Relaxed structures from a DFT study of an O vacancy near the interface of amorphous HfO2 on amorphous InGa3Zn2O8

They can include metastable forms and reference structures, such as a clean host or a free molecule. Learned potentials proposed many of the starting structures, and made any amorphous part.

A reaction's end (Ga30H2Hf40In10O159Zn20, charge +2), relaxed in HSE06:
261
Lattice="11 0 0 0 11 0 0 0 25.96" pbc="T T T"
O 6.321 8.402 0.001
Ga 0.902 4.837 0.186
O 0.675 1.338 0.366
Ga 1.839 9.371 0.569
O 4.317 0.002 0.657
O 4.55 5.754 0.74
O 10.331 5.851 0.933
O 0.502 8.127 0.87
O 3.479 8.475 0.904
Zn 4.813 1.901 0.998
In 9.776 2.461 1.091
O 7.771 9.967 1.289
Zn 7.345 0.857 1.697
O 1.872 5.534 1.657
O 7.225 5.872 1.711
Zn 7.114 7.989 1.778
In 9.835 9.807 1.825
O 1.099 10.398 1.961
Ga 1.446 1.316 2.111
Zn 5.737 4.603 2.075
Ga 4.533 9.798 2.092
O 3.192 2.052 2.173
O 6.262 2.657 2.157
O 0.636 3.059 2.348
Ga 0.562 6.799 2.264
In 3.511 6.79 2.442
O 9.045 7.792 2.367
O 9.393 0.876 2.451
O 8.976 3.767 2.57
Ga 8.93 5.665 2.553
Zn 2.662 3.865 2.694
O 5.821 0.079 2.947
O 5.258 8.107 2.859
O 1.777 7.881 3.139
O 4.255 4.939 3.377
O 10.636 5.836 3.543
O 3.399 10.203 3.496
Zn 7.586 2.941 3.624
Zn 4.105 1.05 3.692
Ga 1.57 9.691 3.73
Ga 0.167 4.096 3.825
O 10.306 9.685 3.986
O 1.195 0.812 4.069
O 8.241 6.094 4.334
Ga 6.78 10.699 4.445
In 10.106 0.831 4.476
In 9.062 8.013 4.507
O 1.897 4.295 4.564
Ga 5.463 7.923 4.713
O 7.11 8.941 4.702
O 8.038 1.041 4.903
O 3.526 6.941 4.88
O 10.297 3.014 5.027
Ga 3.46 5.095 5.136
O 3.73 2.085 5.215
O 6.701 3.638 5.151
Ga 7.267 5.284 5.61
O 1.614 9.317 5.577
O 5.942 6.522 5.764
O 5.854 0.34 5.906
In 1.916 1.476 5.935
Zn 5.092 3.015 6.142
Ga 2.791 8.072 6.097
O 4.582 8.781 6.334
O 9.741 7.989 6.472
O 10.83 0.414 6.558
Ga 7.389 1.259 6.69
Zn 0.014 9.413 6.658
Ga 10.443 3.548 6.768
O 4.032 4.588 6.836
Ga 4.699 10.506 7.026
O 2.989 0.142 7.293
O 1.06 2.8 7.293
O 10.533 5.263 7.378
O 7.944 5.36 7.37
Zn 5.721 7.378 7.434
O 9.058 2.512 7.508
O 6.285 2.429 7.578
Ga 9.127 6.785 7.696
O 2.093 7.427 7.676
O 8.255 10.938 7.734
Ga 9.861 0.854 8.073
Zn 1.147 5.776 8.069
O 7.428 7.879 8.278
O 5.677 10.581 8.576
In 7.662 3.707 8.688
Ga 4.231 4.686 8.75
O 0.442 9.757 8.672
Ga 7.293 9.655 8.814
Ga 2.194 10.424 8.783
O 4.591 6.731 8.875
Zn 1.845 2.646 8.972
Zn 5.418 1.605 9.231
O 3.805 2.893 9.179
O 10.075 7.089 9.361
Ga 2.918 7.441 9.388
O 2.461 5.474 9.522
O 3.419 9.262 9.504
O 5.991 4.688 9.573
O 1.967 0.801 9.933
O 10.002 1.202 9.882
O 7.21 2.094 10.018
Ga 10.988 8.593 10.013
In 6.266 6.664 10.22
O 8.436 10.025 10.335
O 6.161 8.814 10.491
O 8.782 4.253 10.579
Ga 8.36 0.852 10.729
O 1.194 3.215 10.694
O 1.517 7.769 10.679
Ga 4.682 9.944 10.743
Ga 9.479 5.986 10.82
O 4.807 0.758 10.908
Zn 0.467 0.402 11.022
O 8.09 7.098 11.195
In 3.22 2.021 11.299
Ga 1.893 4.891 11.301
O 0.011 5.373 11.612
Zn 7.275 3.29 11.657
O 3.51 4.036 11.741
Ga 7.643 8.925 11.667
O 10.961 9.495 11.737
In 10.37 3.183 11.866
O 5.218 6.533 12.012
O 8.009 1.532 12.415
O 4.287 9.334 12.421
Ga 1.095 7.948 12.549
H 7.013 10.316 12.472
O 10.767 1.24 12.601
Ga 4.774 4.92 12.646
O 2.091 6.248 12.848
O 2.502 0.926 12.909
O 6.148 3.771 13.063
Zn 5.479 8.044 13.204
O 1.088 3.575 13.302
Zn 10.221 10.481 13.346
O 10.527 7.289 13.387
O 7.568 8.238 13.479
O 9.499 4.217 13.6
Zn 3.197 10.243 13.626
Hf 0.223 5.37 13.821
H 7.685 9.056 13.999
Hf 7.035 0.808 14.088
O 1.973 8.553 14.107
Hf 1.235 1.81 14.212
O 4.304 5.129 14.47
O 8.652 10.605 14.522
Hf 3.1 6.829 14.738
Zn 9.053 7.229 14.678
O 5.323 1.796 14.877
O 4.866 7.816 14.995
O 0.324 10.853 15.038
Hf 5.674 3.814 15.157
O 10.51 2.277 15.273
O 1.615 5.581 15.328
O 6.033 10.387 15.261
O 7.963 2.038 15.364
O 3.01 10.588 15.512
O 2.419 2.485 15.633
O 7.262 4.9 15.596
O 10.084 5.701 15.594
Hf 9.13 3.857 15.696
Hf 9.579 0.724 16.022
O 7.988 7.815 16.138
Hf 1.377 9.431 16.211
Hf 4.604 0.505 16.353
Hf 6.136 8.648 16.456
O 2.566 7.624 16.593
O 10.882 7.95 16.685
O 0.093 3.907 17.079
O 5.36 3.881 17.126
Hf 0.679 6.084 17.067
Hf 1.939 3.011 17.428
O 10.126 10.27 17.406
O 8.509 4.196 17.632
O 5.473 7.093 17.605
O 4.746 9.692 17.579
O 6.044 1.082 17.685
O 9.467 1.727 17.817
Hf 6.872 5.475 17.797
Hf 9.097 8.405 17.805
O 3.558 1.723 17.918
O 7.409 9.571 17.948
O 2.096 9.961 17.935
O 2.265 4.93 18.008
Hf 3.603 8.023 18.424
O 1.037 1.558 18.516
O 8.232 6.74 18.68
Hf 5.339 2.722 18.852
Hf 10.052 3.549 18.861
O 10.761 5.677 18.887
O 1.654 7.49 19.049
Hf 10.242 0.367 19.149
Hf 6.598 10.963 19.337
Hf 2.747 0.354 19.376
O 6.189 4.621 19.457
O 10.128 8.352 19.563
O 3.839 6.401 19.684
O 7.017 2.022 19.841
O 4.723 0.875 20.015
Hf 1.792 5.599 19.95
O 3.449 9.383 20.037
O 8.527 10.735 20.097
O 0.857 3.77 20.16
O 0.849 10.688 20.224
O 8.91 4.436 20.255
O 9.974 1.995 20.385
O 4.227 3.391 20.433
Hf 9.463 6.413 20.448
Hf 0.91 8.695 20.584
O 6.251 9.747 20.97
O 2.419 1.538 21.091
Hf 4.743 5.29 21.194
Hf 7.595 3.28 21.31
O 0.408 6.696 21.296
O 8.105 7.644 21.324
Hf 0.615 2.236 21.5
O 2.675 5.533 21.762
Hf 8.207 9.586 21.824
Hf 4.449 9.018 21.869
Hf 4.242 1.977 22.024
O 6.633 4.904 22.002
O 5.324 7.155 22.007
O 10.348 9.378 21.978
O 2.343 8.378 22.087
O 6.242 2.138 22.513
O 9.124 5.657 22.459
O 4.27 10.936 22.525
O 8.717 2.792 22.913
O 4.265 3.952 22.906
Hf 7.262 6.667 22.956
O 0.501 3.446 23.073
Hf 1.688 6.733 23.097
O 0.488 0.912 23.213
O 7.231 8.704 23.47
O 8.755 10.723 23.485
Hf 9.702 4.34 23.842
Hf 10.752 10.128 23.775
O 3.204 1.691 24.004
O 0.444 8.19 24.008
O 4.303 8.906 24.011
Hf 7.129 2.208 24.414
O 3.153 6.347 24.412
O 0.343 5.766 24.489
O 5.833 5.963 24.48
Hf 3.967 10.842 24.561
O 6.127 0.303 24.689
Hf 1.307 2.175 24.652
O 8.517 6.63 24.721
Hf 4.183 4.481 24.786
O 8.065 3.951 25.017
O 1.952 10.294 24.961
Hf 7.554 9.941 25.128
O 5.456 3.004 25.407
Hf 10.246 7.34 25.392
Hf 4.677 7.456 25.369
O 10.712 3.488 25.508
O 2.363 3.818 25.455
O 9.66 9.404 25.489
Zn 7.282 5.506 25.808
O 8.252 1.331 25.89

A reaction's end (Ga30H2Hf40In10O159Zn20, charge +2), relaxed in HSE06:
261
Lattice="11 0 0 0 11 0 0 0 25.96" pbc="T T T"
O 6.352 8.376 0.005
Ga 0.931 4.809 0.201
O 0.694 1.308 0.362
Ga 1.865 9.346 0.576
O 4.344 10.984 0.663
O 4.574 5.729 0.758
O 10.362 5.833 0.945
O 0.505 8.126 0.892
O 3.506 8.453 0.909
Zn 4.847 1.881 0.997
In 9.792 2.447 1.078
O 7.806 9.938 1.291
Zn 7.378 0.829 1.694
O 1.895 5.524 1.669
O 7.247 5.845 1.718
Zn 7.136 7.967 1.775
In 9.866 9.785 1.819
O 1.139 10.385 1.97
Ga 1.47 1.305 2.098
Zn 5.747 4.584 2.077
Ga 4.56 9.782 2.093
O 3.217 2.036 2.162
O 6.286 2.649 2.174
O 0.661 3.056 2.322
Ga 0.587 6.789 2.274
O 9.422 0.863 2.438
In 3.535 6.772 2.446
O 9.057 7.763 2.377
O 9.026 3.762 2.59
Ga 8.95 5.665 2.563
Zn 2.673 3.843 2.689
O 5.853 0.064 2.929
O 5.279 8.091 2.865
O 1.807 7.88 3.137
O 4.257 4.912 3.388
O 3.442 10.201 3.511
Zn 7.616 2.932 3.628
O 10.659 5.835 3.558
Zn 4.145 1.054 3.681
Ga 1.616 9.692 3.726
Ga 0.145 4.075 3.794
O 10.303 9.681 3.983
O 1.214 0.831 4.057
O 8.256 6.081 4.353
Ga 6.796 10.701 4.441
In 10.12 0.82 4.459
In 9.061 8.011 4.505
O 1.881 4.22 4.58
Ga 5.472 7.927 4.717
O 7.115 8.945 4.723
O 8.044 1.061 4.867
O 3.513 6.908 4.877
O 10.291 3.009 5.023
Ga 3.433 5.067 5.127
O 3.766 2.137 5.172
O 6.758 3.611 5.197
Ga 7.271 5.286 5.628
O 1.618 9.316 5.562
O 5.932 6.515 5.763
O 5.846 0.381 5.869
In 1.921 1.624 5.873
Zn 5.101 3.051 6.144
Ga 2.775 8.051 6.074
O 4.561 8.791 6.304
O 10.82 0.44 6.527
O 9.737 8.005 6.464
Ga 7.385 1.345 6.638
Zn 0.007 9.435 6.611
Ga 10.393 3.58 6.753
O 3.998 4.586 6.839
Ga 4.655 10.539 6.954
O 2.963 0.222 7.23
O 1.026 2.858 7.285
O 10.483 5.281 7.401
O 7.908 5.383 7.403
Zn 5.696 7.375 7.433
O 9.016 2.533 7.495
O 6.266 2.45 7.601
O 2.043 7.402 7.633
Ga 9.083 6.828 7.692
O 8.223 10.984 7.67
Ga 9.841 0.864 8.026
Zn 1.133 5.738 8.045
O 7.406 7.926 8.22
O 5.63 10.596 8.512
O 0.408 9.8 8.622
In 7.63 3.726 8.729
Ga 4.17 4.697 8.749
Ga 7.248 9.701 8.68
Ga 2.151 10.497 8.707
O 4.533 6.752 8.855
Zn 1.789 2.698 8.971
Zn 5.382 1.606 9.185
O 3.756 2.908 9.176
Ga 2.846 7.461 9.344
O 9.988 7.164 9.371
O 3.353 9.287 9.395
O 2.42 5.498 9.529
O 5.924 4.691 9.565
O 9.967 1.191 9.84
O 1.933 0.85 9.895
Ga 10.977 8.646 9.976
O 7.177 2.103 10.073
O 8.364 10.018 10.244
In 6.115 6.635 10.268
O 6.077 8.812 10.444
O 8.77 4.224 10.566
O 1.48 7.818 10.648
Ga 8.351 0.831 10.687
O 1.178 3.286 10.7
Ga 4.576 9.927 10.67
O 4.729 0.748 10.811
Ga 9.436 5.97 10.758
Zn 0.447 0.483 10.997
O 7.995 6.986 11.207
In 3.204 2.087 11.26
Ga 1.865 4.961 11.374
Ga 7.672 8.791 11.429
O 10.95 5.475 11.623
O 3.506 4.102 11.737
O 10.96 9.582 11.696
Zn 7.218 3.14 11.761
In 10.38 3.287 11.867
O 5.18 6.587 12.097
O 4.109 9.349 12.347
O 7.9 1.21 12.43
Ga 1.06 8.027 12.533
H 5.616 0.53 12.603
O 10.787 1.355 12.583
Ga 4.772 4.947 12.693
O 2.021 6.347 12.824
O 2.53 1.06 12.936
O 6.088 3.73 13.104
H 5.427 10.995 13.109
Zn 5.484 8.235 13.174
O 7.334 9.044 13.161
O 1.054 3.756 13.299
O 10.418 7.473 13.407
Zn 10.371 10.611 13.358
O 9.41 4.266 13.547
Zn 3.09 10.308 13.624
Hf 0.087 5.533 13.862
O 1.929 8.611 14.111
Hf 7.162 0.576 14.242
Hf 1.292 2.01 14.233
Zn 8.841 8.247 14.293
O 4.228 5.121 14.487
O 8.901 10.481 14.648
Hf 3.116 6.899 14.713
O 5.429 1.716 14.994
O 4.939 7.807 14.959
O 0.509 10.996 15.044
Hf 5.515 3.737 15.213
O 10.553 2.392 15.258
O 1.607 5.672 15.265
O 8.091 1.881 15.402
O 6.098 10.294 15.373
O 3.109 10.524 15.538
Hf 9.025 3.869 15.59
O 7.149 4.771 15.616
O 2.515 2.582 15.665
O 10.14 5.554 15.678
O 8.079 7.854 15.99
Hf 9.772 0.763 16.059
Hf 1.405 9.443 16.265
Hf 4.67 0.413 16.429
Hf 6.219 8.541 16.472
O 2.668 7.653 16.582
O 10.99 7.884 16.688
Hf 0.718 5.982 17.051
O 0.26 3.816 17.192
O 5.311 3.822 17.193
O 10.347 10.219 17.375
Hf 2.07 2.992 17.523
O 8.566 4.113 17.593
O 5.549 6.989 17.593
O 6.142 1.03 17.724
Hf 9.202 8.318 17.733
O 4.879 9.621 17.674
Hf 6.907 5.364 17.809
O 3.645 1.625 17.939
O 9.555 1.645 17.869
O 7.537 9.498 17.942
O 2.361 4.948 18.009
O 2.225 9.902 17.965
Hf 3.658 7.989 18.436
O 1.144 1.473 18.538
O 8.3 6.679 18.596
Hf 10.114 3.482 18.848
Hf 5.41 2.632 18.897
O 10.819 5.644 18.905
O 1.723 7.471 19.084
Hf 10.317 0.278 19.18
Hf 6.671 10.872 19.329
Hf 2.812 0.294 19.414
O 6.293 4.517 19.491
O 10.173 8.328 19.54
O 3.909 6.36 19.704
O 7.09 1.944 19.881
Hf 1.844 5.573 19.949
O 4.788 0.83 20.05
O 0.95 3.718 20.134
O 3.517 9.332 20.073
O 8.587 10.678 20.109
O 8.975 4.389 20.249
O 0.922 10.624 20.256
O 10.061 1.931 20.39
O 4.269 3.35 20.444
Hf 9.508 6.372 20.428
Hf 0.954 8.64 20.605
O 6.302 9.693 20.983
O 2.475 1.491 21.121
Hf 4.772 5.248 21.22
Hf 7.637 3.255 21.303
O 0.439 6.654 21.306
O 8.139 7.597 21.308
Hf 0.68 2.214 21.504
O 2.712 5.5 21.772
Hf 8.254 9.539 21.829
Hf 4.502 8.979 21.884
Hf 4.292 1.935 22.04
O 6.664 4.868 22.02
O 5.364 7.113 22.032
O 10.384 9.332 21.99
O 2.383 8.336 22.11
O 9.161 5.621 22.45
O 6.284 2.116 22.526
O 4.319 10.898 22.544
O 8.755 2.768 22.916
O 4.294 3.916 22.921
Hf 7.302 6.628 22.952
O 0.543 3.426 23.078
Hf 1.723 6.695 23.109
O 0.525 0.886 23.219
O 7.277 8.662 23.477
O 8.791 10.693 23.487
Hf 9.737 4.314 23.84
Hf 10.789 10.1 23.779
O 3.241 1.66 24.021
O 0.484 8.161 24.023
O 4.336 8.873 24.028
Hf 7.167 2.182 24.414
O 3.188 6.311 24.424
O 0.378 5.739 24.503
O 5.868 5.927 24.497
Hf 3.998 10.809 24.572
O 6.162 0.276 24.699
Hf 1.341 2.15 24.655
O 8.559 6.583 24.719
Hf 4.215 4.448 24.797
O 8.111 3.914 25.035
O 1.98 10.265 24.968
Hf 7.588 9.912 25.126
O 5.498 2.981 25.417
Hf 10.277 7.311 25.395
Hf 4.712 7.422 25.375
O 10.747 3.465 25.509
O 2.396 3.79 25.475
O 9.688 9.375 25.488
Zn 7.319 5.471 25.815
O 8.283 1.302 25.896
